Relaxed structures: R-3m Y2C(0001) on R-3m KTbS2(0001)

8 cells of Y2C(0001) on 6 of KTbS2(0001), with [1-210] along [1-100]; the film is strained by −3.1% and −3.1% in the plane and +1.8% along its normal. The learned potential PET-MAD placed the film on the substrate, for up to three pairs of terminations. DFT then relaxed up to 6 Å on each side of the interface, with the rest of the substrate held and the rest of the film rigid, and the same atoms of each slab alone.

The interface (16 C, 18 K, 36 S, 18 Tb and 32 Y atoms), relaxed in r2SCAN+rVV10:
120
Lattice="-6.0574 -3.4972 0 6.0574 -10.4917 0 0 0 48" pbc="T T F"
K 1.992 -10.509 6.877
K -0.027 -7.011 6.877
K -2.046 -3.514 6.877
S 0.006 -11.652 8.75
S -2.013 -8.155 8.75
S 2.008 -8.165 8.712
S -4.032 -4.658 8.75
S -0.011 -4.668 8.712
S -2.03 -1.171 8.712
Tb -0.022 -9.338 10.233
Tb 4.054 -9.319 10.183
Tb -2.041 -5.841 10.233
Tb 2.035 -5.822 10.183
Tb -4.061 -2.344 10.233
Tb 0.015 -2.325 10.183
S 2.035 -10.481 11.692
S 6.04 -10.5 11.694
S 0.015 -6.984 11.692
S 4.021 -7.003 11.694
S -2.004 -3.486 11.692
S 2.002 -3.506 11.694
K 0 -11.657 13.822
K -2.019 -8.16 13.822
K 2.019 -8.16 13.822
K -4.038 -4.663 13.822
K 0 -4.663 13.822
K -2.019 -1.166 13.822
S 0 -9.326 15.971
S 4.038 -9.326 15.971
S -2.019 -5.829 15.971
S 2.019 -5.829 15.971
S -4.038 -2.332 15.971
S 0 -2.332 15.971
Tb 2.019 -10.492 17.46
Tb 0 -6.995 17.46
Tb 4.038 -6.994 17.46
Tb -2.019 -3.497 17.46
Tb 2.019 -3.497 17.46
Tb 0 0 17.46
S 0 -11.657 18.95
S -2.019 -8.16 18.95
S 2.019 -8.16 18.95
S -4.038 -4.663 18.95
S 0 -4.663 18.95
S -2.019 -1.166 18.95
K 0 -9.326 21.099
K 4.038 -9.326 21.099
K -2.019 -5.829 21.099
K 2.019 -5.829 21.099
K -4.038 -2.332 21.099
K 0 -2.332 21.099
S -2.004 -10.484 23.218
S 2.009 -10.499 23.215
S -4.026 -6.987 23.221
S -0.011 -7.001 23.215
S -6.044 -3.491 23.221
S -2.031 -3.505 23.218
Tb -0.016 -11.667 24.74
Tb -2.035 -8.17 24.739
Tb 2.037 -8.15 24.697
Tb -4.056 -4.674 24.743
Tb 0.017 -4.654 24.702
Tb -2.002 -1.157 24.702
S 2.027 -12.817 26.195
S 0.011 -9.321 26.192
S 4.035 -9.327 26.174
S -2.01 -5.826 26.194
S 2.017 -5.832 26.174
S -0.007 -2.337 26.181
K 2.038 -10.477 28.078
K 0.02 -6.988 28.076
K -2.019 -3.499 28.083
Y 2.122 -11.68 32.243
Y -0.901 -9.917 32.213
Y 5.128 -9.934 32.213
Y 2.093 -8.191 32.227
Y -0.912 -6.424 32.245
Y -3.931 -4.672 32.227
Y 2.098 -4.685 32.215
Y -0.934 -2.945 32.246
C 0.086 -11.675 33.51
C 3.123 -9.931 33.537
C 0.093 -8.187 33.546
C -2.943 -6.43 33.517
C 3.117 -6.426 33.496
C 0.096 -4.685 33.544
C 0.088 -1.177 33.506
C -2.936 -2.942 33.558
Y 1.099 -9.932 34.948
Y -1.933 -8.184 34.933
Y 4.13 -8.175 34.926
Y 1.107 -6.433 34.946
Y -4.965 -2.933 34.939
Y 1.102 -2.93 34.936
Y -1.929 -4.687 34.96
Y -1.925 -1.181 34.951
Y 0.114 -11.716 38.393
Y 3.143 -9.967 38.393
Y 0.114 -8.218 38.393
Y -2.915 -6.47 38.393
Y 3.143 -6.47 38.393
Y 0.114 -4.721 38.393
Y -2.915 -2.972 38.393
Y 0.114 -1.224 38.393
C 1.12 -9.966 39.788
C -1.909 -8.217 39.788
C 4.148 -8.217 39.788
C 1.12 -6.468 39.788
C -1.909 -4.72 39.788
C -4.938 -2.971 39.788
C 1.12 -2.971 39.788
C -1.909 -1.223 39.788
Y 2.133 -11.714 41.134
Y -0.895 -9.965 41.134
Y 5.162 -9.965 41.134
Y 2.133 -8.216 41.134
Y -0.895 -6.468 41.134
Y -3.924 -4.719 41.134
Y 2.133 -4.719 41.134
Y -0.895 -2.971 41.134

The strained slab of R-3m Y2C(0001) alone (16 C and 32 Y atoms), relaxed in r2SCAN+rVV10:
48
Lattice="-6.0574 -3.4972 0 6.0574 -10.4917 0 0 0 22.4" pbc="T T F"
Y 2.118 -11.655 6.819
Y -0.911 -9.907 6.819
Y 5.146 -9.907 6.819
Y 2.118 -8.158 6.819
Y -0.911 -6.41 6.819
Y -3.94 -4.661 6.819
Y 2.118 -4.661 6.819
Y -0.911 -2.912 6.819
C 0.1 -11.658 8.106
C 3.128 -9.909 8.105
C 0.1 -8.161 8.106
C -2.929 -6.412 8.106
C 3.129 -6.412 8.106
C 0.1 -4.663 8.106
C -2.929 -2.915 8.105
C 0.1 -1.166 8.106
Y 1.107 -9.906 9.529
Y -1.922 -8.157 9.529
Y 4.136 -8.157 9.529
Y 1.107 -6.409 9.529
Y -1.921 -4.66 9.529
Y -4.95 -2.911 9.529
Y 1.107 -2.911 9.529
Y -1.921 -1.163 9.529
Y 0.067 -11.627 12.948
Y 3.095 -9.879 12.948
Y 0.067 -8.13 12.948
Y -2.962 -6.381 12.948
Y 3.095 -6.381 12.948
Y 0.067 -4.633 12.948
Y -2.962 -2.884 12.948
Y 0.067 -1.136 12.948
C 1.073 -9.877 14.343
C -1.956 -8.129 14.343
C 4.101 -8.129 14.343
C 1.073 -6.38 14.343
C -1.956 -4.632 14.343
C -4.985 -2.883 14.343
C 1.073 -2.883 14.343
C -1.956 -1.135 14.343
Y 2.086 -11.626 15.689
Y -0.942 -9.877 15.689
Y 5.115 -9.877 15.689
Y 2.086 -8.128 15.689
Y -0.942 -6.38 15.689
Y -3.971 -4.631 15.689
Y 2.086 -4.631 15.689
Y -0.942 -2.882 15.689
